Relaxed structures from a DFT study of a Si vacancy near the interface of Si4O5N2 on Si(001)

They can include metastable forms and reference structures, such as a clean host or a free molecule. Learned potentials proposed many of the starting structures, and made any amorphous part.

A periodic cell (H6N22O54Si153, net moment 2 μB), relaxed in r2SCAN:
235
Lattice="11.5491 0 0 0 11.5491 0 -0.5436 -0.5228 28.8671" pbc="T T T"
O 0.391 11.4 0.268
O 3.304 11.363 0.299
O 10.538 7.019 0.353
Si 10.301 11.488 0.503
O 5.107 6.072 0.576
Si 4.525 7.579 0.621
Si 4.95 11.306 0.578
Si 2.364 3.567 0.657
Si 5.376 3.46 0.846
Si 2.241 7.607 1.018
Si 1.848 11.385 1.093
Si 9.061 7.311 1.155
Si 9.98 4.173 1.453
O 5.526 8.138 1.784
Si 9.492 9.574 1.922
Si 5.607 1.533 2.037
Si 9.704 1.832 1.98
Si 1.993 5.513 2.02
Si 5.579 5.402 2.052
Si 1.918 1.841 2.232
Si 5.529 9.724 2.253
Si 1.807 9.455 2.358
Si 7.753 5.886 2.943
Si 11.482 5.323 3.152
Si 7.665 1.792 3.256
Si 7.61 9.751 3.374
Si -0.061 1.751 3.51
Si 3.79 5.641 3.544
Si 11.312 9.394 3.456
Si 3.819 1.768 3.566
Si 3.694 9.612 3.708
Si 7.706 3.862 4.503
Si 11.34 7.352 4.619
Si 7.564 7.656 4.594
Si 7.627 0.015 4.811
Si -0.049 3.674 4.831
Si 11.431 11.343 4.812
Si 3.82 3.724 4.876
Si 3.737 7.579 4.875
Si 3.715 -0.05 5.011
Si 9.456 7.536 6.047
Si 9.509 3.745 6.086
Si 5.82 3.787 6.08
Si 1.72 7.501 6.087
Si 5.717 7.591 6.123
Si 5.717 -0.077 6.204
Si 9.526 -0.094 6.178
Si 1.861 3.701 6.205
Si 1.75 11.42 6.24
Si 9.515 1.835 7.518
Si 5.73 1.861 7.505
Si 1.803 5.644 7.54
Si 5.716 5.674 7.503
Si 9.474 5.657 7.489
Si 1.755 9.443 7.482
Si 5.691 9.508 7.511
Si 9.505 9.475 7.462
Si 1.79 1.794 7.574
Si 3.706 9.487 8.819
Si -0.126 1.816 8.916
Si 3.767 1.803 8.854
Si 7.603 1.796 8.904
Si -0.143 5.658 8.886
Si 3.76 5.664 8.875
Si 7.593 5.659 8.913
Si -0.138 9.505 8.866
Si 7.603 9.502 8.878
Si 3.723 -0.143 10.213
Si 3.732 3.708 10.226
Si -0.123 7.611 10.244
Si 3.719 7.615 10.234
Si -0.125 -0.131 10.27
Si 7.582 -0.133 10.28
Si -0.129 3.726 10.264
Si 7.57 3.712 10.25
Si 7.584 7.603 10.261
Si 1.821 -0.137 11.639
Si 5.613 -0.142 11.624
Si 1.816 3.69 11.608
Si 5.64 3.71 11.607
Si 9.484 3.674 11.597
Si 1.796 7.586 11.632
Si 9.515 7.632 11.611
Si 5.634 7.678 11.598
Si 9.508 -0.126 11.655
Si 9.525 5.641 12.831
Si 5.574 5.715 12.842
Si 1.794 5.615 12.947
Si 1.786 1.782 13.032
Si 5.596 1.776 12.995
Si 9.482 1.786 13.039
Si 1.844 9.498 13.054
Si 5.656 9.55 13.094
Si 9.492 9.525 13.058
Si 7.557 5.791 14.032
Si -0.173 5.471 14.246
Si 3.723 5.697 14.306
Si -0.144 1.738 14.427
Si 7.513 1.744 14.368
Si 3.702 1.835 14.428
Si -0.114 9.456 14.395
Si 3.746 9.489 14.515
Si 7.595 9.649 14.505
Si 7.36 3.878 15.282
Si -0.094 7.396 15.534
Si 7.561 7.567 15.578
Si 3.632 3.831 15.749
Si -0.164 -0.197 15.816
Si 3.747 -0.076 15.821
Si -0.235 3.639 15.831
Si 3.752 7.502 15.872
Si 7.639 0.01 16.061
Si 9.09 3.874 16.756
Si 5.649 4.464 16.795
Si 9.511 7.099 16.778
Si 5.804 6.821 16.932
Si 1.704 6.911 16.955
Si 1.761 0.18 17.054
H 1.76 1.679 17.091
Si 1.722 4.394 17.083
Si 5.589 -0.02 17.322
N 9.315 5.443 17.424
Si 9.694 -0.002 17.497
O 8.317 2.781 17.791
O 5.36 10.13 18.219
O 6.059 3.974 18.346
O 1.377 7.857 18.272
N 5.661 1.363 18.449
N 9.774 7.652 18.42
O 6.303 6.997 18.492
O 9.497 10.256 18.466
O 10.232 1.149 18.577
Si 6.916 2.619 18.622
O 1.973 3.729 18.575
Si 9.701 6.029 18.965
Si 1.837 -0.045 19.404
Si 9.385 8.956 19.423
O 11.12 5.469 19.513
N 3.56 -0.084 19.626
O 3.412 8.687 19.595
Si 4.427 9.959 19.565
Si 1.804 8.387 19.736
Si 4.542 1.341 19.808
Si 7.134 7.09 19.882
N 1.036 1.498 19.987
N 7.793 8.695 20.01
Si 10.859 1.335 20.085
O 7.416 2.34 20.129
Si 1.909 3.054 20.056
N 8.479 5.951 20.137
N 1.187 10.003 20.133
N 3.468 2.528 20.593
O 1.346 7.117 20.73
O 7.563 -0.275 20.828
O 10.356 9.024 20.774
O 5.414 9.734 20.825
O 10.586 -0.006 20.933
Si 0.429 5.719 20.875
H 6.125 6.867 20.917
O 10.17 2.499 20.995
O 1.308 4.306 21.007
Si 7.019 9.769 21.078
Si -0.136 10.193 21.23
Si 7.051 1.211 21.26
N 5.368 1.188 21.367
Si 8.988 5.666 21.751
H 2.925 0.461 22.078
Si 3.855 1.594 22.083
N 10.723 5.888 22.093
O 8.604 4.17 22.234
Si 9.248 2.694 22.342
O 7.991 1.668 22.495
O 8.041 6.704 22.563
O 7.319 9.287 22.61
O 0.396 10.354 22.765
O 5.559 7.515 23.318
Si 7.169 7.833 23.314
O 3.837 2.033 23.653
O 10.113 2.518 23.7
Si 10.888 6.104 23.806
H 1.114 4.58 23.894
H 7.002 4.428 24.186
O 10.748 7.656 24.281
O 3.08 8.145 24.322
Si 0.843 10.882 24.26
O 2.359 -0.08 24.373
N 0.748 5.36 24.423
O 9.54 5.477 24.48
Si 4.581 7.579 24.609
O -0.067 0.576 24.76
Si 3.453 1.004 24.898
N 7.754 7.729 24.925
N 6.969 5.006 25.014
Si 10.353 1.69 25.075
O 4.427 6.067 25.22
N 0.739 9.482 25.249
O 4.781 0.181 25.333
Si 8.28 6.065 25.311
Si 10.803 8.694 25.535
O 9.695 9.863 25.549
O 9.043 0.886 25.581
Si 2.077 8.492 25.573
N 5.275 8.625 25.779
Si 5.562 5.169 25.964
Si 6.961 8.784 26.038
N 7.189 10.491 26.011
O 2.918 1.906 26.136
Si 1.219 5.515 26.077
O 1.668 7.065 26.239
O 10.741 2.729 26.256
Si 8.79 10.998 26.28
Si 5.827 -0.138 26.547
N 4.986 3.637 26.467
O 2.373 4.457 26.499
O 2.862 9.361 26.675
O 10.702 7.88 26.948
Si 3.375 3.252 26.962
N 8.701 6.075 26.967
O 6.387 1.262 27.092
Si 4.371 9.107 27.144
Si 6.38 2.876 27.224
N -0.127 5.241 27.151
O 6.106 5.98 27.277
Si -0.502 3.609 27.584
Si 10.252 6.431 27.584
O 7.304 8.301 27.562
N 5.036 10.54 27.825
O 9.134 -0.466 27.872
Si 7.41 6.699 27.932
O 4.342 7.887 28.174
O 0.759 2.878 28.288
H 1.035 7.268 28.582
N 3.371 2.969 28.694
O 9.864 3.664 28.709
O 6.212 3.125 28.823

A periodic cell (H6N22O54Si153, charge -1, net moment 1 μB), relaxed in r2SCAN:
235
Lattice="11.5491 0 0 0 11.5491 0 -0.5436 -0.5228 28.8671" pbc="T T T"
O 10.585 6.574 0.098
O 0.377 0.034 0.345
O 3.29 11.405 0.351
Si 10.297 0.241 0.574
Si 2.184 3.595 0.647
O 5.173 6.056 0.56
Si 4.525 7.535 0.647
Si 4.932 11.29 0.649
Si 5.216 3.317 0.736
Si 2.214 7.571 1.005
Si 1.834 11.447 1.15
O 5.414 8.068 1.905
Si 5.504 5.231 1.989
Si 1.806 5.518 2.044
Si 9.579 9.89 1.965
Si 5.52 1.515 2.112
Si 9.592 2.133 2.105
Si 9.435 4.65 2.158
Si 1.858 1.89 2.292
Si 1.804 9.455 2.332
Si 5.504 9.672 2.29
Si 7.574 1.716 3.345
Si 7.505 5.469 3.295
Si 11.352 5.451 3.339
Si 7.628 9.631 3.33
Si 3.69 5.566 3.486
Si 11.329 9.453 3.473
Si 3.743 1.758 3.635
Si 11.42 1.829 3.565
Si 3.66 9.594 3.733
Si 7.568 7.529 4.584
Si 11.32 7.438 4.71
Si 7.469 3.639 4.782
Si 3.706 7.519 4.842
Si 7.571 11.431 4.82
Si 11.396 11.393 4.836
Si 3.724 3.71 4.927
Si 11.426 3.715 4.927
Si 3.648 -0.08 5.05
Si 1.717 7.507 6.121
Si 5.686 7.526 6.102
Si 9.417 7.508 6.095
Si 9.421 3.689 6.172
Si 5.658 11.401 6.228
Si 9.474 11.416 6.191
Si 1.786 3.694 6.276
Si 5.64 3.674 6.258
Si 1.695 11.419 6.286
Si 5.655 5.643 7.548
Si 9.425 5.625 7.532
Si 1.721 9.434 7.515
Si 5.639 9.437 7.519
Si 9.45 9.449 7.492
Si 5.628 1.746 7.601
Si 1.739 1.776 7.628
Si 9.456 1.776 7.567
Si 1.759 5.647 7.582
Si 3.665 9.454 8.848
Si 3.689 1.738 8.934
Si 7.541 1.75 8.944
Si 7.541 5.637 8.944
Si 11.36 5.635 8.919
Si 3.71 5.652 8.919
Si 7.546 9.472 8.897
Si 11.367 9.47 8.885
Si 11.368 1.773 8.955
Si -0.168 -0.174 10.298
Si 7.53 -0.174 10.311
Si -0.173 3.695 10.284
Si 3.692 3.68 10.251
Si 7.525 3.682 10.266
Si -0.169 7.585 10.271
Si 3.669 7.594 10.271
Si 7.537 7.58 10.285
Si 3.668 11.351 10.268
Si 9.44 3.647 11.609
Si 1.775 3.661 11.624
Si 5.602 3.687 11.623
Si 9.469 7.61 11.631
Si 5.592 7.661 11.62
Si 1.77 -0.183 11.675
Si 5.569 -0.171 11.655
Si 9.463 -0.161 11.674
Si 1.748 7.561 11.659
Si 9.485 5.614 12.839
Si 5.541 5.693 12.849
Si 1.75 1.754 13.044
Si 5.563 1.756 13.006
Si 9.445 1.761 13.045
Si 1.755 5.585 12.958
Si 1.801 9.464 13.084
Si 5.62 9.526 13.117
Si 9.452 9.498 13.078
Si 7.521 5.776 14.04
Si -0.212 5.439 14.248
Si 3.692 5.675 14.306
Si -0.181 1.715 14.431
Si 7.482 1.726 14.373
Si 3.672 1.816 14.429
Si -0.153 9.426 14.407
Si 3.712 9.467 14.529
Si 7.559 9.633 14.52
Si 7.33 3.86 15.282
Si -0.128 7.364 15.528
Si 7.53 7.552 15.584
Si 3.605 3.811 15.746
Si -0.187 -0.223 15.811
Si 3.73 -0.091 15.818
Si -0.266 3.615 15.837
Si 3.73 7.479 15.867
Si 7.618 -0.002 16.062
Si 9.061 3.859 16.753
Si 5.618 4.457 16.787
Si 9.482 7.08 16.773
Si 5.776 6.81 16.938
Si 1.683 6.885 16.929
Si 1.742 0.188 17.029
H 1.729 1.687 17.04
Si 1.699 4.376 17.074
Si 5.572 -0.022 17.315
N 9.274 5.428 17.417
Si 9.678 -0.027 17.482
O 8.292 2.762 17.785
O 1.375 7.862 18.223
O 5.355 10.127 18.209
O 6.032 3.975 18.338
N 5.636 1.363 18.436
N 9.763 7.638 18.407
O 6.273 6.995 18.495
O 9.482 10.235 18.451
O 10.229 1.113 18.56
Si 6.886 2.62 18.61
O 1.975 3.721 18.564
Si 9.677 6.015 18.954
Si 1.832 -0.043 19.366
Si 9.379 8.94 19.412
O 11.109 5.453 19.467
N 3.549 -0.09 19.612
O 3.417 8.68 19.567
Si 4.424 9.957 19.555
Si 1.807 8.386 19.685
Si 4.523 1.337 19.802
Si 7.115 7.093 19.883
N 1.031 1.495 19.961
Si 1.902 3.052 20.047
N 7.785 8.695 19.996
Si 10.857 1.316 20.064
O 7.372 2.366 20.121
N 8.458 5.957 20.126
N 1.179 9.997 20.052
N 3.461 2.53 20.592
O 1.352 7.113 20.67
O 7.556 -0.254 20.766
Si 0.418 5.729 20.826
O 10.364 9.021 20.75
O 5.415 9.738 20.811
O 10.128 2.498 20.904
H 6.105 6.876 20.919
O 10.622 -0.01 20.955
O 1.292 4.311 20.983
Si 7.023 9.79 21.054
Si 7.031 1.217 21.236
Si -0.102 10.171 21.195
N 5.352 1.165 21.351
Si 8.981 5.702 21.746
N 10.72 5.955 22.023
H 2.886 0.493 22.078
Si 3.857 1.592 22.088
O 8.608 4.188 22.183
Si 9.232 2.705 22.269
O 7.973 1.685 22.461
O 8.042 6.768 22.533
O 7.356 9.355 22.588
O 0.546 10.256 22.685
O 5.601 7.6 23.33
Si 7.203 7.912 23.321
O 10.148 2.486 23.569
H 1.222 4.754 23.649
O 3.915 2.005 23.659
Si 10.92 6.182 23.731
H 7.062 4.335 24.186
N 0.85 5.49 24.234
Si 0.968 10.83 24.178
O 9.561 5.51 24.335
O 10.747 7.715 24.264
O 3.193 8.214 24.341
O 2.479 -0.117 24.379
O -0.013 0.504 24.52
Si 4.668 7.596 24.658
Si 3.548 0.992 24.931
Si 10.471 1.645 24.915
N 7.791 7.784 24.916
N 7.006 4.976 24.963
O 4.487 6.046 25.162
Si 8.298 6.081 25.201
N 0.822 9.481 25.218
O 4.898 0.253 25.44
O 9.173 0.907 25.544
Si 10.871 8.728 25.542
Si 2.17 8.519 25.582
O 9.773 9.901 25.657
Si 1.325 5.541 25.896
N 5.356 8.63 25.862
O -0.451 2.68 25.963
Si 5.617 5.147 25.955
O 2.965 1.905 26.128
Si 7.05 8.791 26.142
O 1.799 7.065 26.192
N 7.261 10.534 26.151
Si 8.869 -0.477 26.339
O 2.431 4.44 26.317
N 5.026 3.681 26.649
Si 5.923 -0.037 26.697
O 2.925 9.379 26.713
N 8.797 6.117 26.802
N -0.034 5.231 26.868
O 10.84 7.888 26.934
Si 3.365 3.273 26.951
O 6.15 6.129 27.115
Si 4.436 9.135 27.204
O 6.48 1.381 27.266
Si -0.457 3.613 27.29
Si 10.373 6.391 27.424
O 7.457 8.256 27.644
Si 6.114 2.902 27.818
O 9.182 -0.261 27.922
Si 7.502 6.597 27.917
N 5.071 10.584 27.909
O 9.7 3.653 28.044
O 7.354 3.799 28.236
O 0.596 2.894 28.288
O 4.376 7.949 28.28
H 1.019 7.236 28.563
N 3.165 2.994 28.677
Si 8.7 4.767 28.819

A periodic cell (H6N22O54Si153, charge +2), relaxed in r2SCAN:
235
Lattice="11.5491 0 0 0 11.5491 0 -0.5436 -0.5228 28.8671" pbc="T T T"
O 10.855 7.18 0.09
O 3.319 11.4 0.304
O 0.391 11.485 0.301
Si 10.297 0.046 0.547
O 5.16 6.074 0.636
Si 4.964 11.324 0.611
Si 4.561 7.583 0.654
Si 2.231 3.623 0.779
Si 5.235 3.476 0.957
Si 9.447 7.26 1.017
Si 2.265 7.629 1.024
Si 1.855 11.42 1.112
O 9.559 3.706 1.515
O 5.549 8.14 1.817
Si 9.623 2.082 2.015
Si 9.555 9.544 1.961
Si 5.554 1.537 2.098
Si 1.839 5.591 2.102
Si 5.459 5.394 2.167
Si 1.877 1.857 2.289
Si 9.465 5.226 2.261
Si 5.553 9.724 2.295
Si 1.819 9.482 2.367
Si 7.606 1.772 3.326
Si 7.47 5.587 3.442
Si 7.641 9.66 3.401
Si 11.426 1.873 3.532
Si 11.437 5.554 3.492
Si 11.345 9.458 3.515
Si 3.766 1.798 3.632
Si 3.653 5.657 3.61
Si 3.696 9.627 3.731
Si 7.552 7.62 4.71
Si 7.614 -0.055 4.832
Si 7.496 3.67 4.809
Si 11.377 7.52 4.837
Si 11.389 11.431 4.821
Si 3.711 7.606 4.93
Si 3.684 -0.047 5.048
Si 3.734 3.736 4.958
Si 11.439 3.724 4.952
Si 5.689 -0.105 6.235
Si 9.498 -0.088 6.218
Si 9.44 3.721 6.205
Si 1.749 7.569 6.227
Si 5.68 7.574 6.195
Si 9.435 7.556 6.165
Si 1.71 -0.091 6.265
Si 1.796 3.712 6.305
Si 5.657 3.701 6.279
Si 9.465 9.501 7.536
Si 1.748 1.791 7.644
Si 5.643 1.775 7.621
Si 9.473 1.808 7.598
Si 1.776 5.664 7.621
Si 5.663 5.661 7.588
Si 9.439 5.654 7.57
Si 1.734 9.507 7.563
Si 5.65 9.499 7.564
Si 3.699 1.756 8.948
Si 3.677 9.504 8.886
Si 7.558 9.51 8.932
Si 11.377 9.514 8.925
Si -0.167 1.795 8.98
Si 7.553 1.772 8.966
Si 3.72 5.661 8.955
Si 7.552 5.654 8.975
Si 11.374 5.654 8.952
Si 3.675 -0.164 10.302
Si -0.163 -0.141 10.335
Si 7.538 -0.144 10.341
Si -0.162 3.712 10.311
Si 3.699 3.688 10.276
Si 7.533 3.698 10.29
Si -0.157 7.611 10.291
Si 3.679 7.618 10.285
Si 7.546 7.604 10.302
Si 1.783 3.668 11.647
Si 5.609 3.694 11.641
Si 9.447 3.656 11.629
Si 9.477 7.625 11.646
Si 5.6 7.676 11.633
Si 1.776 -0.161 11.701
Si 5.576 -0.153 11.676
Si 9.466 -0.141 11.701
Si 1.759 7.577 11.674
Si 9.486 5.626 12.849
Si 5.543 5.702 12.855
Si 5.568 1.765 13.023
Si 1.761 5.596 12.969
Si 1.755 1.764 13.07
Si 9.447 1.774 13.068
Si 1.808 9.477 13.096
Si 5.623 9.538 13.128
Si 9.455 9.51 13.092
Si 7.519 5.776 14.049
Si -0.21 5.441 14.251
Si 3.697 5.675 14.311
Si -0.179 1.715 14.446
Si 7.48 1.726 14.387
Si 3.682 1.817 14.445
Si -0.148 9.43 14.413
Si 3.717 9.47 14.537
Si 7.559 9.637 14.527
Si 7.317 3.855 15.288
Si -0.128 7.367 15.525
Si 7.513 7.556 15.586
Si -0.188 -0.226 15.821
Si 3.742 -0.094 15.828
Si -0.269 3.614 15.838
Si 3.611 3.809 15.751
Si 3.723 7.478 15.866
Si 7.617 -0.006 16.069
Si 9.055 3.845 16.745
Si 9.47 7.08 16.746
Si 5.617 4.446 16.807
Si 5.757 6.8 16.932
Si 1.681 6.865 16.917
Si 1.749 0.191 17.022
H 1.735 1.689 17.048
Si 1.698 4.366 17.059
Si 5.579 -0.04 17.331
N 9.257 5.426 17.386
Si 9.668 -0.032 17.48
O 8.3 2.765 17.808
O 1.37 7.815 18.232
O 5.36 10.115 18.24
O 6.032 3.96 18.36
N 9.741 7.625 18.394
N 5.649 1.344 18.461
O 6.223 6.992 18.503
O 9.453 10.235 18.46
O 10.219 1.107 18.565
Si 6.895 2.609 18.628
O 1.972 3.709 18.553
Si 9.659 6.001 18.915
Si 1.835 -0.056 19.347
O 11.087 5.423 19.433
Si 9.357 8.925 19.392
N 3.548 -0.107 19.642
O 3.408 8.658 19.592
Si 4.417 9.936 19.572
Si 1.799 8.362 19.677
Si 4.527 1.319 19.805
Si 7.092 7.068 19.86
N 1.031 1.479 19.962
Si 1.898 3.034 20.025
N 7.773 8.662 20.005
N 1.165 9.977 20.019
Si 10.858 1.302 20.056
O 7.385 2.336 20.146
N 8.431 5.914 20.092
N 3.458 2.524 20.586
O 1.324 7.092 20.684
O 10.341 8.994 20.735
O 7.543 -0.294 20.822
Si 0.409 5.691 20.773
O 5.398 9.704 20.845
O 10.143 2.477 20.935
H 6.123 6.842 20.936
O 10.611 -0.023 20.951
O 1.289 4.296 20.965
Si 7.007 9.748 21.061
Si -0.125 10.147 21.134
Si 7.024 1.189 21.255
N 5.343 1.164 21.382
Si 8.962 5.621 21.677
N 10.691 5.883 21.98
H 2.866 0.506 22.092
Si 3.834 1.606 22.069
O 8.599 4.146 22.231
Si 9.231 2.662 22.275
O 7.979 1.641 22.491
O 8.059 6.634 22.58
O 7.343 9.265 22.601
O 0.534 10.214 22.634
O 5.613 7.472 23.333
Si 7.219 7.81 23.281
O 10.135 2.488 23.614
H 1.604 5.719 23.577
Si 10.862 6.248 23.634
O 3.852 2.023 23.669
O 10.611 7.832 23.951
Si 0.966 10.779 24.089
H 6.973 4.385 24.228
N 0.837 5.668 24.24
O 2.459 -0.167 24.345
O 3.176 8.15 24.316
O -0.013 0.442 24.493
O 9.663 5.532 24.484
Si 4.67 7.601 24.628
Si 3.517 0.94 24.86
Si 10.513 1.604 24.892
N 7.784 7.685 24.912
N 7.042 4.87 25.117
N 0.828 9.408 25.124
O 4.87 0.168 25.308
Si 8.338 6.033 25.277
O 4.501 6.08 25.27
Si 10.833 8.722 25.292
O 9.777 9.905 25.517
O 9.241 0.935 25.641
Si 2.188 8.525 25.569
N 5.354 8.643 25.808
Si 1.25 5.697 25.878
O -0.302 2.61 25.954
Si 5.626 5.2 26.026
Si 7.052 8.777 26.034
N 7.293 10.499 26.005
O 2.986 1.781 26.177
O 1.978 7.048 26.297
Si 8.901 11.03 26.288
O 2.007 4.152 26.416
Si 5.912 -0.167 26.51
N 4.875 3.679 26.48
O 10.836 7.764 26.593
O 2.944 9.426 26.66
O 6.514 1.336 26.914
N -0.066 5.249 26.869
N 8.761 6.02 26.925
Si 3.287 3.153 26.993
Si 0.33 3.62 26.985
Si 4.442 9.135 27.175
Si 6.015 2.764 27.311
O 6.199 5.917 27.363
Si 10.342 6.424 27.365
O 7.402 8.274 27.545
N 5.106 10.597 27.837
O 9.162 -0.452 27.885
Si 7.538 6.685 27.958
O 4.387 7.909 28.2
O 0.574 2.959 28.403
H 1.142 7.284 28.549
N 3.248 3.028 28.715
O 6.106 3.057 28.844

A periodic cell (H6N22O54Si153), relaxed in r2SCAN:
235
Lattice="11.5491 0 0 0 11.5491 0 -0.5436 -0.5228 28.8671" pbc="T T T"
O 6.661 3.678 0.04
O 10.843 7.136 0.061
O 3.297 11.363 0.342
O 0.377 11.46 0.343
Si 10.281 0.037 0.556
Si 4.948 11.279 0.627
Si 2.278 3.603 0.735
O 5.143 6.038 0.665
Si 4.554 7.542 0.675
Si 5.287 3.428 0.857
Si 9.42 7.222 0.957
Si 2.258 7.6 1.048
Si 1.843 11.401 1.145
O 9.567 3.682 1.553
O 5.536 8.11 1.842
Si 9.538 9.505 1.943
Si 9.607 2.059 2.021
Si 5.532 1.518 2.081
Si 1.837 5.553 2.102
Si 9.443 5.215 2.248
Si 5.429 5.304 2.161
Si 1.88 1.857 2.284
Si 5.531 9.696 2.3
Si 1.806 9.454 2.385
Si 7.577 1.746 3.311
Si 7.439 5.561 3.427
Si 7.627 9.633 3.394
Si 11.425 1.857 3.525
Si 11.424 5.537 3.478
Si 11.322 9.436 3.512
Si 3.768 1.771 3.624
Si 3.645 5.635 3.612
Si 3.684 9.603 3.747
Si 7.54 7.592 4.7
Si 7.606 -0.075 4.82
Si 7.488 3.648 4.797
Si 11.366 7.498 4.833
Si 11.381 11.415 4.816
Si 11.426 3.71 4.945
Si 3.699 7.58 4.935
Si 3.669 -0.06 5.05
Si 3.722 3.711 4.952
Si 9.488 -0.103 6.211
Si 9.428 3.704 6.198
Si 9.422 7.539 6.158
Si 1.736 7.554 6.228
Si 5.673 7.559 6.192
Si 5.68 11.427 6.228
Si 1.698 -0.11 6.266
Si 1.786 3.696 6.299
Si 5.649 3.685 6.27
Si 9.457 9.485 7.529
Si 1.736 1.777 7.64
Si 5.636 1.761 7.614
Si 9.465 1.793 7.593
Si 1.765 5.648 7.617
Si 5.655 5.645 7.583
Si 9.43 5.638 7.564
Si 1.722 9.492 7.564
Si 5.642 9.485 7.56
Si 3.691 1.747 8.942
Si 11.364 5.644 8.948
Si 3.67 9.495 8.883
Si 7.552 9.499 8.928
Si 11.367 9.502 8.924
Si 7.545 1.762 8.961
Si 11.373 1.784 8.978
Si 7.544 5.644 8.971
Si 3.712 5.651 8.95
Si -0.17 -0.151 10.334
Si 3.669 -0.171 10.299
Si 7.533 -0.153 10.338
Si -0.169 3.703 10.308
Si 3.693 3.679 10.271
Si 7.528 3.689 10.286
Si -0.165 7.601 10.289
Si 3.672 7.61 10.282
Si 7.541 7.595 10.3
Si 1.778 3.664 11.643
Si 5.604 3.689 11.637
Si 9.441 3.651 11.627
Si 9.471 7.62 11.645
Si 5.594 7.672 11.63
Si 1.771 -0.166 11.699
Si 5.571 -0.157 11.674
Si 9.461 -0.146 11.7
Si 1.753 7.573 11.672
Si 9.483 5.621 12.848
Si 5.54 5.699 12.852
Si 5.565 1.763 13.022
Si 1.758 5.592 12.966
Si 1.75 1.762 13.066
Si 9.444 1.771 13.067
Si 1.803 9.474 13.096
Si 5.62 9.535 13.127
Si 9.451 9.506 13.092
Si 7.517 5.777 14.046
Si -0.212 5.439 14.251
Si 3.695 5.676 14.309
Si -0.182 1.717 14.445
Si 7.479 1.728 14.387
Si 3.677 1.819 14.441
Si -0.152 9.432 14.416
Si 3.714 9.471 14.537
Si 7.557 9.64 14.528
Si 7.319 3.86 15.286
Si -0.128 7.365 15.525
Si 7.518 7.557 15.584
Si 3.61 3.812 15.749
Si -0.189 -0.22 15.823
Si 3.737 -0.088 15.825
Si -0.267 3.616 15.842
Si 3.726 7.479 15.866
Si 7.619 0.001 16.072
Si 9.055 3.853 16.746
Si 5.617 4.453 16.801
Si 9.473 7.082 16.753
Si 5.764 6.807 16.936
Si 1.682 6.87 16.918
Si 1.748 0.196 17.024
H 1.732 1.694 17.036
Si 1.701 4.367 17.068
Si 5.577 -0.024 17.325
N 9.259 5.43 17.392
Si 9.674 -0.021 17.49
O 8.295 2.767 17.796
O 1.373 7.836 18.218
O 5.358 10.122 18.215
O 6.033 3.97 18.352
N 9.749 7.631 18.393
N 5.645 1.357 18.452
O 6.242 6.999 18.499
O 9.47 10.236 18.451
O 10.219 1.117 18.576
Si 6.892 2.617 18.624
O 1.986 3.704 18.554
Si 9.663 6.007 18.925
Si 1.837 -0.047 19.353
O 11.097 5.433 19.428
Si 9.367 8.932 19.397
N 3.551 -0.098 19.622
O 3.415 8.668 19.569
Si 4.422 9.947 19.556
Si 1.805 8.373 19.669
Si 4.53 1.328 19.812
Si 7.102 7.083 19.87
N 1.034 1.486 19.962
Si 1.908 3.039 20.037
N 7.779 8.681 19.993
N 1.172 9.985 20.013
Si 10.861 1.31 20.074
O 7.385 2.356 20.136
N 8.439 5.929 20.097
N 3.464 2.524 20.596
O 1.341 7.098 20.663
O 10.358 9.001 20.73
O 7.554 -0.269 20.788
Si 0.41 5.705 20.779
O 5.409 9.724 20.817
O 10.15 2.485 20.948
H 6.114 6.86 20.926
O 10.62 -0.024 20.952
O 1.293 4.307 20.956
Si 7.017 9.774 21.053
Si -0.107 10.151 21.151
Si 7.037 1.207 21.25
N 5.356 1.165 21.368
Si 8.97 5.669 21.7
N 10.707 5.925 21.976
H 2.888 0.489 22.076
Si 3.854 1.591 22.092
O 8.617 4.178 22.218
Si 9.241 2.693 22.298
O 7.988 1.666 22.478
O 8.07 6.729 22.533
O 7.344 9.316 22.585
O 0.573 10.219 22.628
O 5.608 7.539 23.328
Si 7.213 7.866 23.299
O 10.134 2.514 23.632
H 1.627 5.768 23.577
Si 10.885 6.285 23.645
O 3.893 1.994 23.674
O 10.641 7.872 23.951
Si 0.981 10.798 24.103
H 7.05 4.347 24.241
N 0.854 5.682 24.23
O 2.465 -0.138 24.347
O 3.176 8.17 24.315
O -0.032 0.45 24.44
O 9.649 5.583 24.436
Si 4.667 7.582 24.642
Si 3.545 0.945 24.911
Si 10.52 1.614 24.91
N 6.969 5.088 24.921
N 7.815 7.781 24.9
N 0.829 9.435 25.137
O 4.46 6.077 25.25
Si 8.307 6.091 25.226
Si 10.829 8.749 25.313
O 4.862 0.14 25.376
O 9.77 9.928 25.543
O 9.249 0.939 25.642
Si 2.187 8.529 25.57
N 5.35 8.62 25.828
Si 1.287 5.676 25.877
O -0.244 2.588 25.951
Si 5.616 5.149 25.987
Si 7.041 8.821 26.051
N 7.261 10.54 26.055
O 2.974 1.808 26.173
O 1.961 7.058 26.293
Si 8.869 11.052 26.306
O 2.028 4.163 26.425
N 4.961 3.68 26.484
Si 5.88 -0.115 26.643
O 10.849 7.775 26.6
O 2.936 9.411 26.675
N -0.063 5.239 26.835
N 8.76 6.061 26.864
Si 3.455 3.163 26.968
Si 0.392 3.618 26.971
Si 4.431 9.085 27.191
O 6.311 1.273 27.265
Si 6.67 2.918 27.337
O 6.175 6.01 27.276
Si 10.338 6.408 27.324
O 7.425 8.299 27.552
O 9.176 -0.436 27.899
Si 7.521 6.684 27.891
N 5.084 10.502 27.896
O 4.331 7.855 28.212
O 0.571 2.975 28.412
H 1.132 7.262 28.574
N 3.259 2.997 28.699
